Relaxed structures from a DFT study of these cases:
- Ge on Zn's site with added H near the interface of amorphous HfO2 on amorphous InGaZn4O7
- Ge on Zn's site near the interface of amorphous HfO2 on amorphous InGaZn4O7

They can include metastable forms and reference structures, such as a clean host or a free molecule. Learned potentials proposed many of the starting structures, and made any amorphous part.

A periodic cell (Ga11GeHHf40In11O157Zn43, charge +1), relaxed in r2SCAN:
264
Lattice="11 0 0 0 11 0 0 0 26.5684" pbc="T T T"
O 4.403 8.613 0.087
O 2.949 6.474 0.624
O 10.951 7.128 0.572
In 1.456 2.562 0.827
O 6.768 8.983 0.901
O 9.697 9.505 0.912
Zn 0.102 10.829 1.028
Zn 7.309 7.117 1.1
O 6.143 5.561 1.313
Zn 2.831 8.388 1.341
O 1.854 10.002 1.314
Zn 5.858 1.811 1.451
O 1.293 4.516 1.471
O 5.145 10.989 1.521
In 7.966 10.534 1.59
Zn 4.38 6.002 1.944
O 10.819 1.607 2.007
Zn 3.285 0.073 2.119
Zn 10.131 7.932 2.187
O 7.756 1.469 2.307
O 2.58 1.871 2.467
Zn 5.512 9.169 2.457
O 5.338 3.269 2.591
Ga 9.259 2.394 2.747
O 8.853 4.156 2.662
Zn 6.877 4.377 2.692
O 8.379 7.271 2.785
O 4.199 7.841 2.794
Zn 1.418 5.207 3.224
O 3.398 5.472 3.619
O 6.99 9.977 3.573
Zn 0.938 1.86 3.703
In 3.67 3.239 3.737
O 0.051 6.52 3.674
O 10.204 9.19 3.93
O 3.899 10.591 4.001
In 8.985 5.718 4.122
Zn 5.701 0.23 4.377
O 1.659 3.548 4.44
Zn 8.13 8.673 4.403
O 9.908 1.915 4.493
Ga 3.622 7.148 4.486
O 7.03 4.895 4.616
O 2.138 8.363 4.573
Zn 10.054 10.979 4.658
Ga 0.351 7.967 4.785
O 4.948 2.079 5.037
O 1.199 0.319 5.091
Ga 2.661 10.051 5.183
Zn 6.28 3.388 5.466
O 8.191 7.215 5.666
O 4.977 7.433 5.677
Zn 0.958 4.672 5.927
O 9.962 4.965 5.882
Zn 9.477 3.065 6.093
Zn 6.443 6.176 6.057
O 8.794 10.506 6.059
O 2.211 6.06 6.391
O 5.901 10.855 6.382
Ga 1.106 1.347 6.65
O 10.993 7.985 6.586
O 7.681 2.453 6.735
Zn 4.572 1.315 6.762
Zn 5.239 9.004 6.777
Ga 7.564 0.543 6.938
O 0.36 2.98 6.947
O 5.318 4.572 6.877
O 3.185 9.515 6.911
Zn 10.029 9.609 7.241
In 9.391 6.577 7.31
O 2.768 1.15 7.436
Zn 3.644 5.303 7.463
Zn 1.853 7.595 7.62
O 0.103 0.236 7.749
O 7.617 5.531 8.02
In 6.55 3.673 8.404
O 6.193 8.331 8.374
O 5.164 2.07 8.472
Ga 2.562 10.446 8.499
O 9.164 8.452 8.632
O 7.587 0.288 8.748
Zn 0.622 3.961 8.7
O 10.738 5.716 8.752
O 2.574 4.143 8.915
O 3.465 6.85 8.867
O 1.412 9.015 8.952
Zn 3.249 2.35 9.209
Ga 0.213 0.995 9.445
Zn 4.498 8.35 9.517
Zn 5.642 0.644 9.647
In 6.689 6.469 9.625
O 4.134 10.265 9.608
O 10.693 2.674 9.82
In 7.457 9.392 9.805
O 1.994 0.757 9.881
O 5.341 4.874 10.057
In 10.607 9.025 10.061
Zn 8.236 1.339 10.44
O 7.378 3.121 10.388
O 10.017 10.999 10.377
In 3.307 5.479 10.468
Ga 10.238 5.942 10.476
O 8.406 6.128 10.89
O 5.957 7.977 10.888
O 4.064 2.099 11.028
O 6.789 0.066 11.115
O 0.191 7.389 11.195
Zn 5.598 3.326 11.367
O 8.788 8.97 11.435
Zn 8.436 4.246 11.623
In 3.354 10.977 11.559
O 10.469 4.602 11.712
Ge 1.907 8.031 11.695
Zn 10.78 2.655 11.785
O 1.557 9.802 11.985
O 2.326 4.632 12.138
O 9.092 1.633 12.309
Zn 9.417 10.659 12.26
Zn 2.75 2.664 12.397
O 4.209 6.454 12.488
Zn 8.448 7.419 12.533
O 4.74 9.717 12.615
H 3.329 6.803 12.706
Ga 5.331 7.976 12.71
O 1.033 1.834 12.981
Zn 6.418 10.789 12.996
Zn 0.62 5.458 13.101
O 5.292 3.876 13.219
O 1.621 7.295 13.441
O 3.789 0.93 13.455
O 6.753 7.054 13.459
O 8.261 4.11 13.552
Zn 3.651 4.926 13.775
O 9.716 6.651 13.825
O 10.239 9.97 13.847
Zn 1.043 10.907 13.767
O 6.635 1.564 13.898
Ga 8.336 2.282 13.918
Zn 6.569 5.107 13.927
Zn 10.862 8.148 14.26
O 7.244 9.598 14.322
O 2.996 3.145 14.401
O 10.997 4.297 14.629
Zn 4.127 10.256 14.611
Hf 4.88 2.199 14.714
O 4.633 8.197 14.713
O 2.221 9.744 14.895
Hf 1.171 2.708 15.016
O 9.409 1.511 15.207
Hf 9.327 5.27 15.329
Hf 2.647 7.726 15.374
Hf 8.841 10.277 15.427
O 3.076 5.751 15.458
O 1.048 0.878 15.641
O 7.312 5.87 15.618
Hf 6.614 7.832 15.578
O 4.817 0.635 16.038
O 0.707 7.678 15.997
O 5.101 3.758 16.051
O 8.572 8.306 16.132
O 8.255 3.732 16.193
O 7.644 0.403 16.609
O 10.454 9.876 16.565
O 1.861 3.334 16.823
Hf 1.459 10.304 16.908
O 5.406 6.543 17.006
O 9.834 5.97 17.122
O 2.99 8.746 17.109
O 5.975 9.068 17.073
Hf 8.805 2.066 17.223
Hf 3.406 4.661 17.176
Hf 6.639 4.685 17.368
Hf 10.282 7.949 17.479
Hf 5.896 0.044 17.694
O 2.045 0.726 18.127
O 10.268 3.467 18.085
Hf 4.522 7.899 18.194
O 10.209 0.945 18.275
O 7.284 2.829 18.31
O 3.021 6.255 18.38
Hf 0.94 2.299 18.536
O 4.926 4.269 18.514
O 0.619 9.238 18.579
O 7.704 5.797 18.721
O 8.91 8.634 18.924
O 4.703 9.886 18.956
O 7.474 0.242 19.072
O 5.126 1.496 19.222
O 2.336 3.817 19.217
Hf 9.59 5.109 19.183
O 0.245 6.718 19.228
Hf 9.332 10.61 19.602
O 5.665 7.421 19.837
Hf 4.21 3.235 20.101
Hf 1.828 5.66 20.123
Hf 7.214 2 20.328
Hf 7.706 7.696 20.278
O 8.656 3.64 20.386
Hf 1.134 8.826 20.426
O 0.635 1.999 20.518
Hf 4.388 10.984 20.569
O 2.733 7.553 20.695
O 2.427 10.339 20.651
O 8.991 1.142 20.847
O 10.949 4.66 20.764
O 8.981 6.388 20.939
O 10.879 10.346 21.028
O 5.914 3.429 21.116
O 3.364 1.685 21.197
O 3.561 4.96 21.231
O 8.358 9.516 21.279
O 6.177 0.536 21.458
Hf 10.017 2.759 21.581
Hf 4.721 7.364 21.684
Hf 1.601 0.776 21.886
O 4.758 9.432 21.869
O 10.978 7.947 22.046
O 6.75 7.961 22.152
O 1.407 5.89 22.339
Hf 10.204 5.902 22.495
O 7.866 2.542 22.677
O 5.755 5.881 22.66
Hf 6.643 10.018 22.694
O 1.691 3.136 22.885
Hf 9.957 9.864 22.882
O 10.828 1.136 22.96
Hf 6.539 4.063 22.991
O 1.512 9.718 23.045
Hf 2.9 4.576 23.149
O 10.304 3.942 23.231
O 3.605 7.364 23.378
O 8.285 5.479 23.459
Hf 1.566 7.679 23.458
O 4.615 3.46 23.624
O 8.318 10.878 23.551
O 2.389 0.943 23.815
O 8.886 8.248 23.773
Hf 7.131 7.08 24.098
O 5.735 0.605 24.245
Hf 0.506 2.458 24.504
O 10.974 6.723 24.498
O 6.107 8.905 24.488
Hf 7.762 1.491 24.644
O 2.458 5.685 24.815
O 10.739 9.733 24.826
Hf 4.07 1.867 24.866
Zn 9.127 4.139 24.923
O 7.172 3.562 24.985
O 9.537 2.098 25.135
Hf 1.829 10.416 25.07
O 5.622 6.11 25.253
O 2.12 8.388 25.295
Hf 3.931 7.143 25.447
O 2.387 2.95 25.531
Hf 9.855 8.109 25.664
O 3.673 0.028 25.787
O 10.982 4.111 25.759
O 8.189 7.019 25.922
Hf 5.574 10.188 26.042
O 0.816 0.926 26.06
O 7.293 0.387 26.313
Zn 5.902 4.396 26.271
O 5.078 2.616 26.402
Hf 1.089 5.671 26.381

A periodic cell (Ga11GeHHf40In11O157Zn43, charge +1), relaxed in r2SCAN:
264
Lattice="11 0 0 0 11 0 0 0 26.5684" pbc="T T T"
O 4.391 8.617 0.078
O 2.941 6.481 0.618
O 10.953 7.126 0.564
In 1.474 2.55 0.824
O 6.759 8.977 0.902
O 9.703 9.499 0.909
Zn 0.113 10.821 1.02
Zn 7.301 7.111 1.096
O 6.136 5.547 1.327
Zn 2.818 8.393 1.324
Zn 5.873 1.812 1.44
O 1.835 9.992 1.406
O 1.308 4.508 1.46
O 5.156 10.994 1.507
In 7.97 10.527 1.574
Zn 4.374 6.016 1.932
O 10.842 1.603 1.994
Zn 3.298 0.077 2.103
Zn 10.159 7.935 2.185
O 7.773 1.464 2.287
O 2.592 1.871 2.47
Zn 5.511 9.191 2.464
O 8.873 4.149 2.632
Ga 9.278 2.386 2.72
O 5.385 3.209 2.67
Zn 6.893 4.36 2.687
O 8.398 7.263 2.77
O 4.203 7.849 2.78
Zn 1.431 5.208 3.212
O 3.41 5.481 3.623
O 7.019 9.983 3.573
Zn 0.947 1.86 3.71
In 3.673 3.236 3.745
O 0.075 6.53 3.662
O 10.237 9.186 3.934
O 3.948 10.556 3.962
In 9.002 5.702 4.096
Zn 5.725 0.247 4.372
O 1.662 3.556 4.425
Zn 8.149 8.646 4.365
O 9.927 1.898 4.466
Ga 3.647 7.17 4.465
O 7.055 4.849 4.613
O 2.164 8.364 4.646
Zn 10.096 10.97 4.654
Ga 0.372 7.956 4.799
O 1.273 0.367 5.144
O 4.881 2.049 5.095
Ga 2.702 10.073 5.162
Zn 6.24 3.36 5.461
O 8.184 7.198 5.639
O 4.98 7.439 5.677
O 9.974 4.947 5.846
Zn 0.959 4.64 5.922
Zn 6.446 6.167 6.002
Zn 9.495 3.054 6.055
O 8.924 10.527 6.12
O 5.984 10.854 6.363
O 2.186 6.004 6.456
O 10.969 7.935 6.586
Ga 1.154 1.34 6.734
O 7.718 2.443 6.713
Zn 4.502 1.164 6.771
Zn 5.291 9.01 6.764
Ga 7.638 0.544 6.913
O 5.362 4.602 6.864
O 3.343 9.772 6.884
O 0.355 2.953 6.95
In 9.39 6.551 7.282
Zn 10.104 9.581 7.32
Zn 3.704 5.343 7.483
O 2.75 1.235 7.696
O 0.271 0.147 7.843
Zn 1.697 7.359 7.771
O 7.683 5.503 8.033
O 6.249 8.31 8.344
O 5.257 2.065 8.382
In 6.627 3.669 8.369
Ga 2.551 10.361 8.544
O 7.652 0.236 8.728
Zn 0.717 3.933 8.685
O 10.774 5.665 8.7
O 9.205 8.401 8.672
O 2.638 4.228 8.915
O 3.488 6.848 8.906
O 1.406 8.897 8.919
Zn 3.446 2.52 9.109
Zn 5.784 0.548 9.382
Zn 4.549 8.327 9.481
O 4.244 10.258 9.512
Ga 0.301 0.884 9.552
In 6.703 6.453 9.603
In 7.51 9.34 9.825
O 10.988 2.604 9.877
O 5.396 4.828 9.979
O 1.964 0.309 10.2
In 10.628 8.901 10.158
O 7.413 3.07 10.371
Ga 10.228 5.83 10.425
O 9.968 10.941 10.351
Zn 8.223 1.278 10.494
In 3.385 5.49 10.544
O 8.407 6.103 10.87
O 5.991 7.981 10.868
O 4.028 2.22 10.954
O 6.7 0.044 11.083
O 0.305 7.168 11.128
Zn 5.64 3.353 11.348
H 1.428 10.294 11.27
In 3.826 0.136 11.455
O 8.814 8.926 11.48
Zn 8.386 4.227 11.643
O 10.377 4.521 11.702
Zn 10.788 2.627 11.824
Ge 1.96 7.928 11.785
O 1.038 9.652 11.942
O 2.204 4.59 12.099
O 9.102 1.585 12.32
O 4.125 6.421 12.336
Zn 9.497 10.617 12.279
Zn 2.706 2.667 12.399
Zn 8.384 7.363 12.529
O 4.747 9.683 12.636
Ga 5.2 7.863 12.658
O 1.016 1.811 13.048
Zn 6.485 10.724 13.004
Zn 0.545 5.451 13.054
O 5.265 3.869 13.181
O 3.817 0.99 13.379
O 6.692 7.051 13.453
O 1.509 7.322 13.47
O 8.214 4.088 13.569
Zn 3.561 5.069 13.637
O 9.681 6.631 13.808
O 6.623 1.541 13.862
Ga 8.323 2.257 13.917
Zn 6.508 5.111 13.93
O 10.198 9.988 13.936
Zn 0.961 10.982 13.877
Zn 10.787 8.144 14.287
O 3.007 3.203 14.391
O 7.244 9.583 14.353
O 10.979 4.298 14.629
Zn 4.109 10.291 14.587
Hf 4.888 2.262 14.682
O 4.602 8.196 14.7
O 2.197 9.796 14.841
Hf 1.2 2.762 15.049
O 9.376 1.509 15.228
Hf 9.297 5.263 15.323
Hf 2.628 7.747 15.305
O 3.052 5.779 15.428
Hf 8.816 10.274 15.491
O 7.29 5.881 15.613
Hf 6.59 7.842 15.554
O 1.03 0.94 15.721
O 4.79 0.661 15.997
O 5.13 3.79 16.035
O 0.695 7.735 16.007
O 8.235 3.745 16.209
O 8.559 8.298 16.15
O 7.603 0.431 16.623
O 10.426 9.904 16.644
O 1.893 3.374 16.851
Hf 1.448 10.298 16.923
O 5.364 6.537 16.999
O 2.99 8.768 17.05
Hf 3.421 4.725 17.146
O 9.817 5.967 17.103
O 5.948 9.081 17.055
Hf 8.791 2.081 17.23
Hf 6.63 4.702 17.367
Hf 10.287 7.933 17.498
Hf 5.85 0.063 17.675
O 10.267 3.476 18.077
O 2.024 0.71 18.162
Hf 4.492 7.918 18.17
O 10.174 0.965 18.308
O 7.269 2.848 18.318
O 2.998 6.278 18.389
Hf 0.931 2.303 18.538
O 4.91 4.285 18.503
O 0.68 9.181 18.584
O 7.694 5.835 18.726
O 8.914 8.636 18.939
O 4.662 9.903 18.942
O 7.426 0.24 19.078
O 5.104 1.513 19.213
Hf 9.578 5.11 19.178
O 0.2 6.669 19.202
O 2.301 3.822 19.26
Hf 9.283 10.62 19.607
O 5.631 7.429 19.821
Hf 4.187 3.257 20.09
Hf 1.796 5.664 20.13
Hf 7.184 2.01 20.323
Hf 7.682 7.677 20.254
O 8.633 3.642 20.385
O 0.6 2.012 20.517
Hf 1.134 8.865 20.456
Hf 4.374 0.001 20.565
O 2.695 7.555 20.727
O 2.415 10.372 20.672
O 10.915 4.664 20.78
O 8.951 1.145 20.862
O 8.954 6.385 20.946
O 10.843 10.359 21.02
O 5.893 3.439 21.119
O 3.352 1.71 21.184
O 3.55 4.978 21.241
O 8.322 9.517 21.279
O 6.151 0.55 21.47
Hf 9.982 2.763 21.587
Hf 4.701 7.352 21.674
O 4.752 9.427 21.843
Hf 1.589 0.82 21.886
O 10.959 7.938 22.04
O 6.733 7.942 22.139
O 1.385 5.875 22.345
Hf 10.179 5.903 22.496
O 7.853 2.55 22.687
O 5.731 5.879 22.676
Hf 6.635 10.001 22.665
O 1.663 3.11 22.875
Hf 9.943 9.863 22.878
O 10.815 1.134 22.976
Hf 6.513 4.061 22.996
O 1.473 9.712 23.022
Hf 2.872 4.557 23.147
O 10.281 3.94 23.241
O 3.596 7.385 23.377
Hf 1.554 7.67 23.447
O 8.262 5.473 23.467
O 8.297 10.873 23.546
O 4.591 3.458 23.631
O 2.43 0.923 23.788
O 8.874 8.241 23.767
Hf 7.115 7.081 24.094
O 5.71 0.627 24.271
Hf 0.463 2.474 24.514
O 10.965 6.724 24.496
O 6.099 8.914 24.475
Hf 7.746 1.485 24.636
O 2.449 5.689 24.805
O 10.722 9.736 24.821
Hf 4.059 1.864 24.877
Zn 9.092 4.147 24.931
O 7.14 3.554 24.992
Hf 1.814 10.421 25.026
O 9.511 2.102 25.155
O 5.613 6.121 25.267
O 2.107 8.401 25.284
Hf 3.919 7.15 25.436
O 2.353 2.959 25.51
Hf 9.848 8.105 25.659
O 3.644 0.03 25.809
O 10.947 4.124 25.763
O 8.181 7.017 25.919
O 0.815 0.919 26.046
Hf 5.559 10.192 26.037
O 7.285 0.381 26.307
Zn 5.88 4.4 26.271
O 5.029 2.639 26.437
Hf 1.081 5.665 26.374

A periodic cell (Ga11GeHHf40In11O157Zn43, charge +3), relaxed in r2SCAN:
264
Lattice="11 0 0 0 11 0 0 0 26.5684" pbc="T T T"
O 4.371 8.593 0.121
O 10.885 7.138 0.574
O 2.902 6.498 0.652
In 1.538 2.528 0.825
O 6.74 8.989 0.945
O 9.698 9.53 0.882
Zn 7.293 7.128 1.127
Zn 0.165 10.807 1.052
O 6.138 5.561 1.314
Zn 5.869 1.788 1.44
Zn 2.828 8.395 1.431
O 1.306 4.478 1.478
O 5.133 10.977 1.542
O 1.82 9.97 1.605
In 7.966 10.537 1.587
O 10.892 1.603 1.997
Zn 4.391 6.049 1.957
Zn 3.303 0.066 2.205
Zn 10.136 7.976 2.19
O 7.808 1.468 2.283
O 2.639 1.887 2.482
Zn 5.52 9.181 2.55
O 5.415 3.223 2.616
O 8.911 4.146 2.619
Ga 9.32 2.381 2.72
Zn 6.932 4.352 2.658
O 8.401 7.262 2.804
O 4.213 7.837 2.86
Zn 1.474 5.178 3.23
O 3.455 5.444 3.616
O 0.114 6.53 3.646
O 7.042 9.985 3.615
Zn 0.988 1.863 3.72
In 3.751 3.228 3.762
O 10.207 9.201 3.934
In 9.083 5.683 4.085
O 3.984 10.645 4.071
Zn 8.181 8.648 4.404
Zn 5.79 0.25 4.455
O 9.956 1.916 4.481
O 1.733 3.542 4.459
O 7.113 4.879 4.577
Ga 3.597 7.091 4.57
O 2.173 8.383 4.584
Ga 0.388 7.993 4.747
Zn 10.108 10.985 4.704
O 1.266 0.343 5.137
O 5.044 2.135 5.127
Ga 2.714 10.059 5.187
Zn 6.407 3.415 5.55
O 8.246 7.184 5.701
O 5.008 7.491 5.681
Zn 6.467 6.259 5.833
O 10.079 4.968 5.857
Zn 1.101 4.679 5.951
Zn 9.584 3.062 6.096
O 8.954 10.512 6.186
O 2.449 6.074 6.303
O 5.992 10.832 6.454
O 0.102 7.971 6.562
Ga 1.2 1.352 6.711
Zn 4.648 1.289 6.807
O 7.796 2.431 6.801
Zn 5.3 8.98 6.894
O 3.213 9.505 6.918
Ga 7.668 0.512 7.005
O 0.442 2.981 6.958
O 5.645 4.759 6.995
In 9.545 6.586 7.27
Zn 10.185 9.581 7.366
O 2.855 1.185 7.539
Zn 3.859 5.367 7.531
Zn 2.056 7.659 7.482
O 0.351 0.138 7.839
O 6.327 8.228 8.442
O 5.271 2.081 8.5
In 6.712 3.619 8.491
O 8.139 5.298 8.534
Ga 2.576 10.432 8.509
Zn 0.738 3.925 8.734
O 9.359 8.365 8.725
O 7.639 0.193 8.816
O 10.849 5.702 8.781
O 2.674 4.175 8.851
O 3.616 6.905 8.879
O 1.525 8.905 8.956
Zn 3.38 2.399 9.186
Zn 5.802 0.551 9.537
O 4.262 10.324 9.47
Ga 0.255 0.85 9.568
In 6.528 6.43 9.636
Zn 4.524 8.412 9.715
O 10.839 2.58 9.809
In 7.627 9.277 9.891
O 2.031 0.571 10.024
O 5.313 4.777 9.968
Ga 9.521 5.37 9.966
H 1.854 7.743 10.098
In 10.8 8.809 10.245
O 9.946 10.879 10.366
O 7.359 2.978 10.498
In 3.15 5.54 10.474
Zn 8.218 1.201 10.607
O 1.555 7.222 10.899
O 8.118 6.024 11.027
O 6.036 8.036 11.001
O 4.002 2.104 11.071
O 6.735 10.906 11.2
Zn 5.526 3.353 11.35
O 10.198 4.521 11.508
O 8.991 8.748 11.493
In 3.571 10.996 11.456
Zn 10.668 2.615 11.765
Zn 8.221 4.154 11.807
O 3.641 8.881 11.776
O 0.92 9.571 11.91
O 2.081 4.454 12.001
Zn 2.525 2.595 12.239
O 3.986 6.339 12.241
Zn 9.522 10.51 12.299
O 9.104 1.5 12.437
Ge 2.057 8.298 12.427
Zn 8.33 7.284 12.559
Ga 5.104 7.717 12.655
O 0.932 1.665 12.92
Zn 0.445 5.321 12.888
Zn 6.412 10.901 13.135
O 5.221 3.855 13.205
O 4.421 0.348 13.361
Zn 3.473 4.904 13.452
O 1.392 7.021 13.515
O 6.638 6.968 13.473
O 8.238 4.054 13.679
Zn 0.969 10.748 13.677
O 9.644 6.554 13.83
O 6.728 1.655 14.042
Zn 6.492 5.04 14.002
O 10.17 9.911 14.01
Ga 8.46 2.241 14.072
O 2.29 9.25 14.075
O 2.95 2.77 14.232
Zn 10.72 8.046 14.345
O 7.265 9.613 14.312
O 10.978 4.145 14.507
O 4.635 8.186 14.543
Hf 4.892 2.252 14.688
Zn 4.011 10.134 14.913
Hf 1.069 2.48 14.967
O 3.019 5.561 15.188
Hf 9.348 5.16 15.319
O 9.682 1.623 15.351
Hf 2.588 7.532 15.431
O 1.334 0.541 15.471
Hf 6.654 7.843 15.472
Hf 8.833 10.256 15.532
O 7.36 5.86 15.595
O 5.042 3.801 16.026
O 0.704 7.848 16.049
O 4.706 0.775 16.074
O 8.195 3.712 16.241
O 8.577 8.318 16.15
O 7.6 0.555 16.499
O 1.779 3.261 16.717
O 3.091 9.208 16.677
O 10.364 9.944 16.821
O 5.928 9.242 16.905
Hf 3.295 4.685 16.998
O 5.595 6.73 16.95
O 9.81 5.988 17.081
Hf 1.397 10.35 17.107
Hf 8.721 2.105 17.347
Hf 6.603 4.807 17.348
O 3.021 6.701 17.452
Hf 5.848 0.194 17.627
Hf 10.277 7.919 17.567
Hf 4.558 8.092 17.992
O 1.944 0.833 18.212
O 10.185 3.548 18.152
O 10.203 1.039 18.348
O 7.209 3.013 18.376
O 4.77 4.522 18.438
Hf 0.854 2.441 18.583
O 7.649 5.922 18.738
O 0.779 9.079 18.663
O 4.656 10.028 18.874
O 7.493 0.457 18.951
O 8.897 8.675 18.956
O 2.212 4.084 19.108
O 5.09 1.629 19.18
Hf 9.481 5.16 19.23
O 0.134 6.596 19.208
Hf 9.255 10.675 19.622
O 5.523 7.542 19.74
Hf 4.15 3.396 20.037
Hf 7.603 7.736 20.245
Hf 7.13 2.104 20.346
Hf 1.56 5.622 20.373
Hf 4.323 0.118 20.507
O 8.556 3.706 20.456
O 0.528 2.15 20.551
O 2.624 7.461 20.646
Hf 1.163 8.925 20.58
O 2.385 10.474 20.664
O 8.899 1.194 20.883
O 10.777 4.716 20.9
O 8.858 6.458 20.988
O 10.79 10.399 21.017
O 3.267 1.842 21.06
O 5.816 3.532 21.103
O 8.231 9.587 21.24
O 3.375 4.89 21.305
O 6.094 0.608 21.422
Hf 4.621 7.429 21.645
Hf 9.884 2.808 21.667
O 4.67 9.502 21.79
Hf 1.546 0.937 21.877
O 10.935 7.916 22.04
O 6.644 8.015 22.125
O 1.294 5.835 22.461
O 5.657 5.926 22.591
Hf 10.008 5.984 22.619
O 7.75 2.578 22.689
Hf 6.527 10.07 22.664
O 1.548 3.062 22.896
O 1.471 9.654 22.948
Hf 9.868 9.874 22.863
O 10.78 1.13 23.014
Hf 6.437 4.121 23.015
Hf 2.78 4.494 23.244
O 10.167 3.979 23.326
O 3.526 7.398 23.362
O 8.138 5.493 23.49
Hf 1.483 7.647 23.513
O 4.542 3.469 23.645
O 8.234 10.87 23.555
O 2.536 0.866 23.68
O 8.853 8.187 23.705
Hf 7.02 7.133 24.085
O 5.672 0.624 24.232
O 10.883 6.724 24.547
O 6.027 8.943 24.477
Hf 0.355 2.491 24.576
Hf 7.67 1.49 24.657
O 2.374 5.717 24.849
O 10.703 9.709 24.757
Hf 4.049 1.838 24.871
Hf 1.804 10.435 24.928
O 7.096 3.566 25.012
Zn 9.014 4.147 25.026
O 9.438 2.08 25.203
O 5.541 6.101 25.215
O 2.084 8.444 25.3
O 2.31 2.965 25.445
Hf 3.86 7.158 25.459
Hf 9.789 8.131 25.676
O 3.599 0.018 25.816
O 10.881 4.13 25.82
O 8.101 7.085 25.902
O 0.823 0.899 26.015
Hf 5.506 10.174 26.096
O 7.217 0.392 26.321
Zn 5.832 4.4 26.299
O 5 2.617 26.429
Hf 1.03 5.668 26.444
